Relaxed structures from a DFT study of an O vacancy near the interface of amorphous Al2O3 on amorphous InGaZn4O7

They can include metastable forms and reference structures, such as a clean host or a free molecule. Learned potentials proposed many of the starting structures, and made any amorphous part.

A reaction's end (Al52Ga11HIn11O154Zn44, charge +1), relaxed in HSE06:
273
Lattice="11 0 0 0 11 0 0 0 25.5228" pbc="T T T"
Al 3.634 1.355 0.025
Zn 3.57 4.385 0.043
Zn 0.571 1.35 0.182
O 5.519 3.88 0.169
O 8.579 7.77 0.179
Al 10.706 4.589 0.329
Zn 2.255 6.98 0.367
Zn 10.534 7.91 0.426
Zn 5.106 8.644 0.372
Ga 6.657 0.504 0.502
O 7.018 9.736 0.573
In 7.593 5.835 0.672
O 3.217 8.85 0.775
Zn 8.627 2.309 1.408
O 3.006 5.613 1.424
O 6.025 7.208 1.423
O 3.96 1.873 1.684
O 10.441 1.563 1.819
O 6.878 1.365 2.108
O 7.777 3.988 2.059
O 10.882 4.479 2.113
O 0.881 7.604 2.096
In 7.753 8.456 2.113
In 5.731 3.199 2.26
Zn 4.474 6.525 2.374
Zn 1.373 5.7 2.57
O 8.673 6.592 2.56
Zn 2.379 8.9 2.606
Zn 10.688 10.903 2.776
Ga 3.06 0.969 3.03
O 9.538 9.352 2.963
O 1.674 10.69 3.032
Zn 0.338 2.8 3.156
O 4.883 4.877 3.304
Zn 10.496 7.685 3.529
In 8.941 4.823 3.639
O 3.797 7.908 3.623
O 6.96 9.576 3.645
O 4.394 0.016 3.836
O 2.181 2.442 3.799
Zn 6.308 0.639 3.851
O 5.54 2.539 4.359
O 1.959 5.458 4.449
Zn 5.289 8.934 4.44
In 3.45 3.859 4.615
Ga 8.642 9.993 4.611
O 10.211 3.404 4.686
O 10.269 0.155 4.783
Zn 5.762 5.716 4.835
O 0.935 8.39 4.865
O 9.962 6.318 5.031
Zn 2.616 7.303 5.082
Zn 1.055 10.346 5.078
O 7.581 5.007 5.281
O 7.662 0.409 5.365
O 6.351 7.366 5.565
Zn 4.229 0.468 5.717
In 0.385 4.832 5.74
O 8.92 8.631 5.829
Zn 9.396 1.522 5.944
Ga 8.128 6.847 5.907
O 4.635 4.637 6.079
O 2.373 0.198 6.212
In 6.432 3.214 6.183
O 5.038 9.729 6.197
In 10.763 7.947 6.583
O 1.777 3.571 6.694
O 3.236 7.691 6.867
Zn 6.593 10.796 6.898
O 5.341 1.449 7.019
Zn 1.487 1.651 7.019
O 8.165 2.442 7.157
Zn 5.3 8.111 7.223
O 0.541 6.151 7.433
Zn 2.768 9.57 7.44
O 10.677 1.445 7.609
O 0.777 9.355 7.626
O 8.693 6.851 7.737
Zn 4.664 5.124 7.96
O 6.231 4.035 8.196
Zn 2.288 6.796 8.269
O 6.709 9.649 8.442
Ga 1.95 3.817 8.542
O 5.589 6.752 8.547
Zn 4.212 1.172 8.576
Zn 9.677 2.835 8.556
Zn 0.033 10.801 8.627
Zn 6.962 2.36 8.808
Zn 7.296 5.603 8.828
O 2.532 2.098 8.907
O 3.806 10.289 8.947
Zn 10.24 5.703 8.963
O 3.108 5.094 9.125
In 8.249 8.472 9.07
O 8.779 4.442 9.365
O 0.391 3.995 9.463
O 9.452 10.069 9.633
O 5.649 1.413 9.943
O 2.418 7.629 9.955
O 8.539 2.015 10.098
Zn 5.635 10.223 10.083
O 10.479 7.062 10.319
O 1.13 10.928 10.266
O 7.526 7.073 10.415
Zn 5.511 7.268 10.409
Ga 8.497 0.302 10.735
In 2.811 9.578 10.701
In 2.121 1.654 10.967
Ga 8.407 3.661 11.114
Ga 1.102 7.202 11.123
Zn 3.482 5.099 11.185
O 4.73 8.824 11.259
Zn 10.713 9.835 11.285
Ga 5.367 2.458 11.415
O 6.598 3.853 11.41
Zn 0.368 4.349 11.42
O 7.104 10.381 11.357
O 3.667 3.177 11.533
Zn 8.974 6.936 11.722
O 3.446 0.295 11.835
O 9.571 4.907 11.875
O 4.933 6.123 11.965
O 1.17 8.788 12.041
O 9.707 0.278 12.111
O 0.659 2.568 12.149
O 1.696 5.698 12.15
O 9.355 8.632 12.639
Zn 6.461 5.285 12.797
Ga 10.131 1.781 12.995
O 8.502 2.65 12.967
Zn 4.718 7.84 12.986
Zn 7.711 9.596 13.009
O 5.584 1.64 13.175
Al 4.062 0.565 13.432
O 7.984 6.204 13.66
Zn 10.97 8.689 13.682
Zn 9.64 5.24 13.815
O 2.986 7.543 13.899
Al 1.906 6.137 14
Ga 7.098 2.399 14.137
Zn 4.242 3.308 14.104
H 2.956 4.517 14.099
O 6.322 8.353 14.101
O 3.093 1.748 14.212
Zn 1.416 2.629 14.173
O 0.201 6.822 14.228
O 6.147 4.05 14.365
O 10.899 4.001 14.434
O 4.193 10.037 14.381
O 0.001 1.289 14.477
O 7.208 10.666 14.614
O 1.238 9.709 14.819
Al 2.832 8.946 14.95
Al 7.54 7.33 14.978
Al 5.78 9.792 15.258
Al 0.325 0.027 15.582
O 7.811 1.895 15.795
O 1.741 5.798 15.838
O 8.988 7.842 15.873
Al 8.114 0.179 16.008
O 4.3 5.674 16.045
Al 0.194 6.75 16.019
O 9.701 10.412 15.985
Al 5.91 4.811 16.059
O 4.557 3.245 16.194
Al 10.935 3.937 16.167
O 6.72 6.428 16.219
O 1.627 3.226 16.267
Al 3.022 4.405 16.324
O 5.347 0.194 16.57
O 3.136 8.362 16.581
O 10.144 5.508 16.652
O 6.317 8.919 16.707
O 7.441 4.217 16.945
O 0.344 8.204 17.044
Al 9.717 8.954 16.985
O 0.913 0.562 17.061
Al 4.875 1.792 17.163
O 9.931 3.004 17.213
Al 8.026 2.603 17.49
Al 3.578 6.54 17.478
Al 1.655 1.987 17.568
Al 8.614 5.373 17.587
O 7.743 10.97 17.743
Al 6.446 7.477 17.799
Al 1.909 8.661 17.852
O 3.316 1.532 17.977
O 3.076 4.79 18.029
Al 6.09 10.25 17.991
O 6.216 2.393 18.203
O 5.061 6.574 18.473
O 7.809 6.611 18.558
O 2.425 7.21 18.638
O 9.512 9.43 18.68
O 2.236 10.049 18.837
O 1.129 2.965 18.93
O 8.864 1.892 18.993
Al 10.242 3.093 19.091
O 9.171 4.571 19.13
O 6.005 8.829 19.093
Al 8.963 0.139 19.224
O 5.125 0.157 19.333
Al 3.362 0.332 19.276
Al 2.537 4.204 19.585
Al 5.782 3.113 19.734
O 3.987 3.116 20.128
O 6.476 4.71 20.069
O 1.134 5.32 20.086
Al 5.21 5.937 20.116
O 0.748 8.425 20.14
Al 10.019 8.512 20.08
Al 8.189 5.64 20.173
O 10.695 0.263 20.265
Al 2.031 6.976 20.35
Al 1.193 10.159 20.433
O 9.344 7.006 20.477
Al 5.071 8.644 20.585
O 7.796 10.835 20.558
O 3.584 5.582 20.654
O 2.469 0.417 20.797
Al 6.145 0.351 20.881
O 10.543 3.036 20.931
O 3.339 8.334 20.979
O 5.958 2.08 21.152
O 5.881 7.162 21.208
Al 0.551 4.385 21.43
Al 10.765 1.44 21.666
O 9.538 9.196 21.653
O 5.323 9.992 21.66
Al 4.322 2.627 21.859
O 2.178 3.791 22.018
O 8.379 5.561 22.035
O 1.851 6.657 22.146
Al 9.042 7.306 22.203
Al 8.439 10.505 22.23
O 0.965 10.083 22.364
O 9.26 1.146 22.531
Al 3.292 5.34 22.519
Al 2.371 0.327 22.586
O 3.991 1.147 22.763
O 4.73 4.086 22.824
Al 3 8.073 22.754
O 1.093 1.629 22.919
O 6.861 0.332 22.98
O 10.782 4.83 22.967
O 7.651 7.938 23.025
Al 5.995 7.22 23.102
O 4.23 6.827 23.167
O 10.454 7.504 23.277
O 7.565 3.389 23.408
Al 8.955 4.6 23.355
Al 10.636 9.317 23.378
Al 5.088 10.566 23.386
Al 7.917 1.67 23.549
O 3.276 9.852 23.482
Al 0.835 6.366 23.658
Al 1.659 3.272 23.754
O 8.984 9.959 23.895
Al 6.053 4.222 24.017
O 2.286 5.091 24.081
O 5.769 8.875 24.089
O 6.554 5.881 24.228
O 1.959 7.875 24.223
Al 7.722 8.9 24.558
O 3.03 2.738 24.739
Al 2.136 9.578 25.002
O 5.064 0.418 25.076
O 0.408 3.171 25.083
O 9.089 4.748 25.133
O 0.316 9.543 25.085
O 8.025 1.477 25.27
O 0.362 6.158 25.421
O 2.189 0.328 25.49

A reaction's end (Al52Ga11HIn11O154Zn44, charge +1), relaxed in HSE06:
273
Lattice="11 0 0 0 11 0 0 0 25.5228" pbc="T T T"
Al 3.635 1.35 0.038
Zn 3.578 4.387 0.048
Zn 0.569 1.34 0.205
O 5.525 3.878 0.167
O 8.576 7.764 0.181
Al 10.707 4.582 0.34
Zn 2.247 6.988 0.386
Zn 10.53 7.905 0.429
Zn 5.103 8.645 0.38
Ga 6.657 0.501 0.506
O 7.014 9.733 0.58
In 7.593 5.829 0.672
O 3.214 8.85 0.783
Zn 8.631 2.301 1.419
O 3.006 5.611 1.427
O 6.027 7.205 1.422
O 3.963 1.868 1.696
O 10.44 1.554 1.837
O 6.88 1.366 2.11
O 7.779 3.984 2.062
O 10.878 4.476 2.122
O 0.88 7.601 2.088
In 7.752 8.453 2.12
In 5.73 3.195 2.261
Zn 4.475 6.526 2.372
Zn 1.372 5.697 2.572
O 8.677 6.591 2.559
Zn 2.368 8.905 2.622
Zn 10.71 10.898 2.814
Ga 3.057 0.961 3.043
O 9.535 9.356 2.969
O 1.678 10.688 3.047
Zn 0.339 2.795 3.165
O 4.891 4.876 3.299
Zn 10.491 7.684 3.521
In 8.942 4.822 3.64
O 3.799 7.908 3.617
O 6.956 9.573 3.65
O 4.407 0.009 3.83
Zn 6.318 0.631 3.846
O 2.183 2.446 3.799
O 5.525 2.532 4.37
O 1.961 5.455 4.446
Zn 5.267 8.96 4.44
In 3.456 3.86 4.606
Ga 8.639 9.992 4.616
O 10.21 3.4 4.694
O 10.269 0.151 4.805
Zn 5.76 5.73 4.829
O 0.934 8.377 4.842
O 9.959 6.312 5.03
Zn 2.616 7.301 5.072
Zn 1.028 10.325 5.192
O 7.576 5.01 5.277
O 7.658 0.41 5.365
O 6.354 7.375 5.563
Zn 4.262 0.522 5.702
In 0.386 4.835 5.739
O 8.92 8.626 5.826
Zn 9.398 1.533 5.944
Ga 8.126 6.847 5.911
O 4.636 4.647 6.069
O 2.413 0.257 6.197
In 6.438 3.226 6.182
O 5.016 9.75 6.205
In 10.763 7.944 6.571
O 1.786 3.591 6.702
O 3.249 7.707 6.845
Zn 6.595 10.801 6.902
O 5.359 1.464 7.041
Zn 1.488 1.676 7.005
O 8.163 2.447 7.155
Zn 5.336 8.126 7.22
O 0.543 6.167 7.427
Zn 2.834 9.6 7.4
O 0.787 9.459 7.465
O 10.686 1.474 7.607
O 8.693 6.848 7.736
Zn 4.663 5.136 7.942
O 6.224 4.044 8.191
Zn 2.301 6.81 8.233
O 6.715 9.616 8.418
Ga 1.937 3.836 8.548
O 5.581 6.756 8.538
Zn 4.204 1.205 8.584
Zn 9.661 2.846 8.55
Zn 0.045 10.811 8.603
Zn 6.941 2.37 8.814
Zn 7.287 5.606 8.836
O 2.532 2.131 8.947
O 3.808 10.32 8.947
Zn 10.214 5.716 8.952
O 3.105 5.119 9.11
In 8.276 8.471 9.093
O 8.767 4.442 9.371
O 0.375 4.024 9.452
O 9.476 10.082 9.604
O 2.362 7.696 9.889
O 5.634 1.417 9.962
O 8.522 2.013 10.087
Zn 5.638 10.235 10.053
O 10.417 7.122 10.272
O 1.117 10.925 10.255
O 7.521 7.069 10.409
Zn 5.532 7.293 10.391
Ga 8.498 0.297 10.706
In 2.807 9.61 10.698
In 2.085 1.654 10.98
Ga 8.394 3.657 11.12
Zn 3.476 5.178 11.118
Ga 1.053 7.241 11.055
O 4.713 8.842 11.232
Zn 10.711 9.844 11.301
O 7.143 10.295 11.292
O 6.585 3.855 11.395
Zn 0.353 4.357 11.412
Ga 5.383 2.439 11.463
O 3.68 3.227 11.579
Zn 8.945 6.927 11.746
O 3.403 0.327 11.88
O 9.56 4.914 11.873
O 4.943 6.148 11.934
O 1.186 8.785 12.043
O 9.681 0.277 12.102
O 0.625 2.574 12.144
O 1.667 5.742 12.053
O 9.372 8.633 12.631
Zn 6.418 5.248 12.817
Zn 4.734 7.874 12.935
Ga 10.102 1.78 12.995
O 8.483 2.65 12.958
Zn 7.735 9.612 13.002
O 5.644 1.548 13.134
Al 4.069 0.643 13.467
Zn 3.527 3.739 13.605
O 7.972 6.227 13.635
Zn 10.984 8.634 13.67
Zn 9.556 5.16 13.825
Al 1.925 6.034 13.94
O 3.078 7.451 13.989
Ga 7.052 2.395 14.134
O 6.286 8.349 14.1
O 3.13 1.876 14.212
Zn 1.356 2.581 14.241
O 0.234 6.779 14.221
O 10.996 1.213 14.443
O 6.261 4.062 14.382
O 4.164 10.065 14.398
O 10.8 3.936 14.475
O 7.222 10.631 14.618
O 1.24 9.658 14.819
Al 7.493 7.309 14.975
Al 2.84 8.929 14.954
H 4.099 6.374 15.223
Al 5.768 9.803 15.247
Al 0.318 10.974 15.574
O 7.817 1.877 15.8
O 1.758 5.755 15.829
O 8.907 7.826 15.903
Al 8.114 0.162 16.01
Al 6.003 4.691 16.042
O 4.258 5.784 15.98
Al 0.245 6.722 16.006
O 9.697 10.383 15.994
Al 10.931 3.934 16.199
O 6.64 6.387 16.192
O 1.606 3.193 16.286
O 4.655 3.39 16.347
Al 3.02 4.346 16.25
O 5.365 0.224 16.564
O 3.107 8.323 16.598
O 10.185 5.515 16.692
O 6.243 8.899 16.7
O 0.935 0.524 17.037
O 7.514 4.204 16.967
O 0.325 8.187 17.03
Al 9.686 8.921 16.99
Al 4.909 1.835 17.167
O 9.95 2.992 17.251
Al 8.055 2.576 17.497
Al 3.503 6.546 17.54
Al 1.656 1.951 17.571
Al 8.668 5.355 17.63
O 7.741 10.928 17.746
Al 6.422 7.447 17.78
Al 1.869 8.672 17.858
O 3.333 1.528 17.959
O 3.056 4.814 17.962
Al 6.073 10.236 17.985
O 6.267 2.366 18.233
O 5.033 6.536 18.453
O 7.795 6.588 18.543
O 2.37 7.224 18.667
O 9.519 9.414 18.686
O 2.229 10.049 18.843
O 1.153 2.946 18.934
O 8.881 1.865 19.004
Al 10.255 3.072 19.115
O 5.983 8.802 19.085
Al 8.956 0.114 19.229
O 9.198 4.565 19.175
O 5.121 0.138 19.336
Al 3.364 0.333 19.272
Al 2.544 4.204 19.538
Al 5.799 3.108 19.741
O 3.995 3.13 20.097
O 6.482 4.71 20.079
O 1.146 5.296 20.092
Al 5.211 5.932 20.115
Al 10.014 8.516 20.098
Al 8.184 5.635 20.189
O 0.74 8.422 20.168
O 10.698 0.245 20.273
Al 2.018 6.971 20.378
Al 1.196 10.153 20.447
O 9.313 7.019 20.479
O 3.581 5.583 20.642
Al 5.066 8.643 20.59
O 7.788 10.822 20.566
O 2.473 0.418 20.799
Al 6.138 0.348 20.883
O 10.568 3.008 20.941
O 3.332 8.332 20.99
O 5.937 2.074 21.157
O 5.878 7.158 21.208
Al 0.584 4.35 21.438
Al 10.77 1.413 21.683
O 9.539 9.195 21.671
O 5.32 9.989 21.667
Al 4.287 2.638 21.85
O 2.215 3.761 22.032
O 8.393 5.555 22.047
O 1.853 6.642 22.158
Al 9.04 7.3 22.214
Al 8.43 10.497 22.242
O 0.964 10.088 22.373
O 9.258 1.135 22.538
Al 3.301 5.333 22.524
Al 2.374 0.327 22.594
O 3.987 1.151 22.765
O 4.738 4.089 22.816
Al 3.003 8.07 22.766
O 1.094 1.624 22.934
O 6.858 0.329 22.989
O 10.802 4.804 22.969
O 7.647 7.938 23.027
Al 5.994 7.217 23.107
O 4.232 6.822 23.169
O 10.459 7.493 23.279
O 7.573 3.383 23.408
Al 8.972 4.585 23.359
Al 10.633 9.312 23.384
Al 5.087 10.567 23.391
O 3.276 9.851 23.489
Al 7.918 1.664 23.556
Al 0.84 6.354 23.668
Al 1.665 3.264 23.774
O 8.98 9.953 23.908
Al 6.058 4.217 24.013
O 2.291 5.083 24.085
O 5.766 8.871 24.095
O 6.554 5.877 24.228
O 1.961 7.87 24.229
Al 7.716 8.896 24.566
O 3.039 2.735 24.753
Al 2.135 9.576 25.009
O 5.064 0.415 25.082
O 0.414 3.162 25.102
O 9.094 4.741 25.135
O 0.316 9.537 25.088
O 8.027 1.475 25.277
O 0.361 6.15 25.425
O 2.189 0.326 25.498
